Relaxed crystal structures

SrCu2SiSe4 (I222), relaxed in r2SCANh:
{"group": "I222", "cell": {"a": 6.495, "b": 7.264, "c": 7.996}, "sites": [["Sr", "2a", 0, 0, 0], ["Cu", "4j", 0, 0.5, 0.1674], ["Si", "2c", 0, 0, 0.5], ["Se", "8k", 0.2041, 0.1807, 0.6642]]}

SrCu2SiSe4 (C2), relaxed in r2SCANh:
{"group": "I2", "cell": {"a": 7.838, "b": 6.456, "c": 7.482, "beta": 92.1}, "sites": [["Sr", "2a", 0, 0, 0], ["Si", "2b", 0.5, 0.0014, 0], ["Cu", "4c", 0.1697, 0.0627, 0.5713], ["Se", "4c", 0.669, 0.2178, 0.1716], ["Se", "4c", 0.6605, 0.7937, 0.8268]]}

Sr5Cu12HgSi6Se24 (C2), relaxed in r2SCANh:
{"group": "C2", "cell": {"a": 10.609, "b": 19.364, "c": 11.11, "beta": 93.27}, "sites": [["Hg", "2a", 0, 0.105, 0], ["Sr", "2a", 0, 0.3369, 0], ["Sr", "2a", 0, 0.6726, 0], ["Sr", "2b", 0, 0.1677, 0.5], ["Sr", "2b", 0, 0.497, 0.5], ["Sr", "2b", 0, 0.8365, 0.5], ["Si", "4c", 0.2568, -0.0008, 0.7481], ["Si", "4c", 0.2519, 0.3327, 0.7445], ["Si", "4c", 0.2529, 0.67, 0.7502], ["Cu", "4c", 0.3517, 0.0226, 0.227], ["Cu", "4c", 0.3773, 0.3522, 0.1874], ["Cu", "4c", 0.3794, 0.6857, 0.1921], ["Cu", "4c", 0.3751, 0.1839, 0.6916], ["Cu", "4c", 0.3815, 0.5178, 0.698], ["Cu", "4c", 0.358, 0.8635, 0.7344], ["Se", "4c", 0.9144, 0.073, 0.2625], ["Se", "4c", 0.9167, 0.4058, 0.2549], ["Se", "4c", 0.9204, 0.7386, 0.2496], ["Se", "4c", 0.9195, 0.2432, 0.7466], ["Se", "4c", 0.9287, 0.5721, 0.7572], ["Se", "4c", 0.9228, 0.9031, 0.749], ["Se", "4c", 0.2394, 0.0988, 0.0826], ["Se", "4c", 0.2371, 0.4294, 0.0882], ["Se", "4c", 0.2455, 0.7649, 0.0863], ["Se", "4c", 0.2452, 0.2616, 0.5803], ["Se", "4c", 0.2436, 0.5952, 0.591], ["Se", "4c", 0.2467, 0.9331, 0.5796]]}

SrCu2SiSe4 (C2), relaxed in r2SCANh:
{"group": "I2", "cell": {"a": 6.453, "b": 7.379, "c": 7.879, "beta": 89.49}, "sites": [["Sr", "2a", 0, 0, 0], ["Si", "2b", 0, -0.0183, 0.5], ["Cu", "4c", 0.0502, 0.5669, 0.1623], ["Se", "4c", 0.2062, 0.1654, 0.6587], ["Se", "4c", 0.7833, 0.8135, 0.6671]]}

Sr5Cu12SnSi6Se24 (C2), relaxed in r2SCANh:
{"group": "C2", "cell": {"a": 10.109, "b": 22.194, "c": 10.224, "beta": 101.51}, "sites": [["Sn", "2a", 0, 1.0187, 0], ["Sr", "2a", 0, 0.3349, 0], ["Sr", "2a", 0, 0.6677, 0], ["Sr", "2b", 0, 0.1668, 0.5], ["Sr", "2b", 0, 0.5003, 0.5], ["Sr", "2b", 0, 0.8331, 0.5], ["Si", "4c", 0.753, 0.994, 0.2518], ["Si", "4c", 0.7484, 0.3265, 0.2477], ["Si", "4c", 0.7521, 0.6603, 0.2462], ["Cu", "4c", 0.9531, 0.193, 0.1096], ["Cu", "4c", 0.9364, 0.5198, 0.1057], ["Cu", "4c", 0.9639, 0.8664, 0.11], ["Cu", "4c", 0.9474, 0.3572, 0.607], ["Cu", "4c", 0.947, 0.6907, 0.6079], ["Cu", "4c", 0.9362, 0.0222, 0.6053], ["Se", "4c", 0.2688, 0.0548, 0.9328], ["Se", "4c", 0.2775, 0.3871, 0.9342], ["Se", "4c", 0.2759, 0.7217, 0.9354], ["Se", "4c", 0.2732, 0.2196, 0.4312], ["Se", "4c", 0.2707, 0.5572, 0.4308], ["Se", "4c", 0.2754, 0.8877, 0.4315], ["Se", "4c", 0.0578, 0.1037, 0.2204], ["Se", "4c", 0.0591, 0.4387, 0.2246], ["Se", "4c", 0.0544, 0.7719, 0.2248], ["Se", "4c", 0.0566, 0.2711, 0.7226], ["Se", "4c", 0.056, 0.6045, 0.7283], ["Se", "4c", 0.0554, 0.9386, 0.7161]]}

Sr7Cu16CdSi8Se32 (C2), relaxed in r2SCANh:
{"group": "I2", "cell": {"a": 12.86, "b": 15.087, "c": 15.58, "beta": 90.23}, "sites": [["Cd", "2a", 0, 0.9066, 0], ["Sr", "2a", 0, 0.486, 0], ["Sr", "2b", 0.5, 0.002, 0], ["Sr", "2b", 0.5, 0.4978, 0], ["Sr", "4c", 0.2538, 0.2496, 0.2509], ["Sr", "4c", 0.7557, 0.2509, 0.2431], ["Si", "4c", -0.0022, 0.9907, 0.244], ["Si", "4c", 0.4975, 0.9895, 0.2485], ["Si", "4c", 0.2477, 0.2364, 0.5017], ["Si", "4c", 0.2509, 0.7426, 0.4951], ["Cu", "4c", 0.0191, 0.276, 0.0865], ["Cu", "4c", 0.5257, 0.2866, 0.0858], ["Cu", "4c", -0.0279, 0.6945, 0.1002], ["Cu", "4c", 0.5273, 0.7866, 0.0806], ["Cu", "4c", 0.281, 0.5406, 0.3257], ["Cu", "4c", 0.7807, 0.5337, 0.3483], ["Cu", "4c", 0.2733, 0.0264, 0.3369], ["Cu", "4c", 0.7919, 0.0487, 0.3066], ["Se", "4c", 0.1033, 0.0793, 0.3259], ["Se", "4c", 0.61, 0.0692, 0.3336], ["Se", "4c", 0.1039, 0.5813, 0.331], ["Se", "4c", 0.6101, 0.5827, 0.3306], ["Se", "4c", 0.3561, 0.3155, 0.5892], ["Se", "4c", 0.8518, 0.3299, 0.5782], ["Se", "4c", 0.3518, 0.8334, 0.5784], ["Se", "4c", 0.8539, 0.8351, 0.5827], ["Se", "4c", 0.1405, 0.1592, 0.0845], ["Se", "4c", 0.6394, 0.1615, 0.0791], ["Se", "4c", 0.1457, 0.6499, 0.0826], ["Se", "4c", 0.6369, 0.6571, 0.0851], ["Se", "4c", 0.3945, 0.415, 0.3467], ["Se", "4c", 0.8912, 0.4086, 0.335], ["Se", "4c", 0.3914, 0.9043, 0.3306], ["Se", "4c", 0.8912, 0.9085, 0.3304]]}

Sr5Cu12HgSi6Se24 (C2), relaxed in r2SCAN:
{"group": "C2", "cell": {"a": 10.596, "b": 19.316, "c": 11.18, "beta": 91.32}, "sites": [["Hg", "2a", 0, 0.1352, 0], ["Sr", "2a", 0, 0.3379, 0], ["Sr", "2a", 0, 0.6707, 0], ["Sr", "2b", 0, 0.168, 0.5], ["Sr", "2b", 0, 0.5026, 0.5], ["Sr", "2b", 0, 0.8379, 0.5], ["Si", "4c", 0.2433, -0.0013, 0.749], ["Si", "4c", 0.2456, 0.3347, 0.7414], ["Si", "4c", 0.2413, 0.6694, 0.7451], ["Cu", "4c", 0.3791, 0.0197, 0.2093], ["Cu", "4c", 0.3911, 0.3529, 0.1888], ["Cu", "4c", 0.3857, 0.6832, 0.1906], ["Cu", "4c", 0.3485, 0.1894, 0.7241], ["Cu", "4c", 0.3554, 0.5251, 0.7318], ["Cu", "4c", 0.3442, 0.8616, 0.7409], ["Se", "4c", 0.929, 0.0722, 0.2646], ["Se", "4c", 0.9293, 0.405, 0.2561], ["Se", "4c", 0.9328, 0.7401, 0.2531], ["Se", "4c", 0.9107, 0.243, 0.7433], ["Se", "4c", 0.913, 0.5734, 0.7566], ["Se", "4c", 0.9135, 0.9071, 0.7455], ["Se", "4c", 0.2538, 0.0961, 0.0922], ["Se", "4c", 0.2522, 0.428, 0.0872], ["Se", "4c", 0.2511, 0.7633, 0.0916], ["Se", "4c", 0.2436, 0.2624, 0.5805], ["Se", "4c", 0.2422, 0.5965, 0.5854], ["Se", "4c", 0.2461, 0.9316, 0.5821]]}

SrCu2SiSe4 (P21212), relaxed in r2SCANh:
{"group": "P2_12_12", "cell": {"a": 7.336, "b": 7.942, "c": 6.429}, "sites": [["Sr", "2a", 0, 0, 0.24], ["Si", "2b", 0, 0.5, 0.2337], ["Cu", "4c", 0.571, 0.185, 0.297], ["Se", "4c", 0.1723, 0.6557, 0.4639], ["Se", "4c", 0.8172, 0.6687, 0.0433]]}

Sr5Cu12GeSi6Se24 (C2), relaxed in r2SCANh:
{"group": "C2", "cell": {"a": 10.082, "b": 22.493, "c": 10.113, "beta": 101.06}, "sites": [["Ge", "2a", 0, 0.9533, 0], ["Sr", "2a", 0, 0.3295, 0], ["Sr", "2a", 0, 0.6602, 0], ["Sr", "2b", 0, 0.1691, 0.5], ["Sr", "2b", 0, 0.5004, 0.5], ["Sr", "2b", 0, 0.8356, 0.5], ["Si", "4c", 0.7562, 0.9934, 0.2483], ["Si", "4c", 0.7493, 0.3299, 0.2526], ["Si", "4c", 0.7499, 0.663, 0.2505], ["Cu", "4c", 0.8874, 0.1261, 0.0499], ["Cu", "4c", 0.9581, 0.5254, 0.1182], ["Cu", "4c", 0.8812, 0.7954, 0.0575], ["Cu", "4c", 0.9418, 0.3558, 0.6056], ["Cu", "4c", 0.9327, 0.6881, 0.6064], ["Cu", "4c", 0.9389, 0.021, 0.6095], ["Se", "4c", 0.2776, 0.0498, 0.9441], ["Se", "4c", 0.2873, 0.3825, 0.9472], ["Se", "4c", 0.2836, 0.7159, 0.9462], ["Se", "4c", 0.2716, 0.2253, 0.4299], ["Se", "4c", 0.2743, 0.555, 0.4295], ["Se", "4c", 0.2703, 0.8912, 0.4338], ["Se", "4c", 0.0638, 0.1043, 0.2299], ["Se", "4c", 0.0626, 0.438, 0.2237], ["Se", "4c", 0.0617, 0.7695, 0.2301], ["Se", "4c", 0.0598, 0.2759, 0.7302], ["Se", "4c", 0.0565, 0.6069, 0.72], ["Se", "4c", 0.0514, 0.939, 0.7322]]}

Sr5CaCu12Si6Se24 (C2), relaxed in r2SCANh:
{"group": "C2", "cell": {"a": 10.113, "b": 22.097, "c": 10.189, "beta": 101.09}, "sites": [["Ca", "2a", 0, 0.0002, 0], ["Sr", "2a", 0, 0.3333, 0], ["Sr", "2a", 0, 0.6655, 0], ["Sr", "2b", 0, 0.1664, 0.5], ["Sr", "2b", 0, 0.5, 0.5], ["Sr", "2b", 0, 0.8336, 0.5], ["Si", "4c", 0.753, 0.9941, 0.2477], ["Si", "4c", 0.7487, 0.3273, 0.2498], ["Si", "4c", 0.7504, 0.66, 0.248], ["Cu", "4c", 0.9433, 0.1886, 0.1073], ["Cu", "4c", 0.9373, 0.5192, 0.1067], ["Cu", "4c", 0.95, 0.8587, 0.1068], ["Cu", "4c", 0.9429, 0.3552, 0.6068], ["Cu", "4c", 0.9432, 0.6888, 0.6063], ["Cu", "4c", 0.9424, 0.0242, 0.6059], ["Se", "4c", 0.2658, 0.0536, 0.9373], ["Se", "4c", 0.2761, 0.3893, 0.9326], ["Se", "4c", 0.2728, 0.7218, 0.934], ["Se", "4c", 0.2728, 0.221, 0.4318], ["Se", "4c", 0.2734, 0.5558, 0.4299], ["Se", "4c", 0.2738, 0.8886, 0.4332], ["Se", "4c", 0.0589, 0.103, 0.2201], ["Se", "4c", 0.0608, 0.4376, 0.2244], ["Se", "4c", 0.0566, 0.7712, 0.2252], ["Se", "4c", 0.0585, 0.2712, 0.7257], ["Se", "4c", 0.0567, 0.6041, 0.7264], ["Se", "4c", 0.0534, 0.9391, 0.7259]]}

Sr5CaCu12Si6Se24 (C2), relaxed in LDA:
{"group": "C2", "cell": {"a": 9.679, "b": 22.175, "c": 9.884, "beta": 101.14}, "sites": [["Ca", "2a", 0, -0.0023, 0], ["Sr", "2a", 0, 0.3321, 0], ["Sr", "2a", 0, 0.6649, 0], ["Sr", "2b", 0, 0.1655, 0.5], ["Sr", "2b", 0, 0.4991, 0.5], ["Sr", "2b", 0, 0.8328, 0.5], ["Si", "4c", 0.7521, 0.9931, 0.2484], ["Si", "4c", 0.749, 0.3266, 0.2489], ["Si", "4c", 0.7502, 0.6589, 0.2477], ["Cu", "4c", 0.9657, 0.1972, 0.114], ["Cu", "4c", 0.9636, 0.5303, 0.1128], ["Cu", "4c", 0.9668, 0.8667, 0.1129], ["Cu", "4c", 0.9653, 0.3645, 0.6133], ["Cu", "4c", 0.9647, 0.6986, 0.6131], ["Cu", "4c", 0.963, 0.0329, 0.6122], ["Se", "4c", 0.2699, 0.053, 0.9427], ["Se", "4c", 0.2763, 0.3897, 0.9379], ["Se", "4c", 0.2758, 0.7216, 0.9397], ["Se", "4c", 0.2755, 0.2209, 0.4364], ["Se", "4c", 0.2752, 0.5559, 0.4353], ["Se", "4c", 0.2763, 0.8884, 0.438], ["Se", "4c", 0.0483, 0.1029, 0.2099], ["Se", "4c", 0.0493, 0.438, 0.2156], ["Se", "4c", 0.0452, 0.7722, 0.2148], ["Se", "4c", 0.0478, 0.2714, 0.7163], ["Se", "4c", 0.0447, 0.605, 0.7167], ["Se", "4c", 0.043, 0.9397, 0.7161]]}

Sr5Cu12ZrSi6Se24 (C2), relaxed in r2SCANh:
{"group": "C2", "cell": {"a": 10.075, "b": 22.277, "c": 10.045, "beta": 100.07}, "sites": [["Zr", "2a", 0, 0.9723, 0], ["Sr", "2a", 0, 0.3304, 0], ["Sr", "2a", 0, 0.6637, 0], ["Sr", "2b", 0, 0.1665, 0.5], ["Sr", "2b", 0, 0.5002, 0.5], ["Sr", "2b", 0, 0.8331, 0.5], ["Si", "4c", 0.7605, 0.9931, 0.241], ["Si", "4c", 0.7518, 0.328, 0.2509], ["Si", "4c", 0.752, 0.6603, 0.2504], ["Cu", "4c", 0.9369, 0.1849, 0.1065], ["Cu", "4c", 0.9263, 0.5159, 0.1081], ["Cu", "4c", 0.9336, 0.8514, 0.0991], ["Cu", "4c", 0.9461, 0.3571, 0.6104], ["Cu", "4c", 0.9465, 0.6897, 0.6094], ["Cu", "4c", 0.9484, 0.026, 0.6076], ["Se", "4c", 0.2408, 0.047, 0.9513], ["Se", "4c", 0.2626, 0.3899, 0.9326], ["Se", "4c", 0.2693, 0.721, 0.9354], ["Se", "4c", 0.2759, 0.2216, 0.4353], ["Se", "4c", 0.2783, 0.554, 0.4262], ["Se", "4c", 0.2747, 0.8888, 0.4368], ["Se", "4c", 0.0613, 0.1043, 0.2224], ["Se", "4c", 0.0645, 0.4389, 0.2201], ["Se", "4c", 0.0578, 0.7724, 0.2229], ["Se", "4c", 0.0573, 0.2716, 0.7258], ["Se", "4c", 0.0548, 0.6041, 0.727], ["Se", "4c", 0.0446, 0.9382, 0.7347]]}

Sr5Cu12MnSi6Se24 (C2), relaxed in r2SCANh:
{"group": "C2", "cell": {"a": 10.111, "b": 22.566, "c": 10.012, "beta": 100.21}, "sites": [["Mn", "2a", 0, 0.9247, 0], ["Sr", "2a", 0, 0.3232, 0], ["Sr", "2a", 0, 0.6603, 0], ["Sr", "2b", 0, 0.1677, 0.5], ["Sr", "2b", 0, 0.4994, 0.5], ["Sr", "2b", 0, 0.8384, 0.5], ["Si", "4c", 0.7577, 0.9934, 0.2435], ["Si", "4c", 0.7569, 0.328, 0.2565], ["Si", "4c", 0.7521, 0.6632, 0.2516], ["Cu", "4c", 0.8878, 0.1257, 0.044], ["Cu", "4c", 0.9604, 0.5254, 0.1192], ["Cu", "4c", 0.886, 0.7999, 0.0531], ["Cu", "4c", 0.9415, 0.3557, 0.609], ["Cu", "4c", 0.9385, 0.69, 0.6083], ["Cu", "4c", 0.9413, 0.0225, 0.6119], ["Se", "4c", 0.2797, 0.0509, 0.9472], ["Se", "4c", 0.2638, 0.3817, 0.9404], ["Se", "4c", 0.2758, 0.7162, 0.946], ["Se", "4c", 0.274, 0.225, 0.4332], ["Se", "4c", 0.2772, 0.5532, 0.4295], ["Se", "4c", 0.2717, 0.8905, 0.4364], ["Se", "4c", 0.0639, 0.1059, 0.2272], ["Se", "4c", 0.0656, 0.4376, 0.2214], ["Se", "4c", 0.0623, 0.7715, 0.228], ["Se", "4c", 0.0556, 0.2728, 0.7231], ["Se", "4c", 0.0561, 0.6068, 0.7182], ["Se", "4c", 0.0471, 0.9415, 0.7452]]}
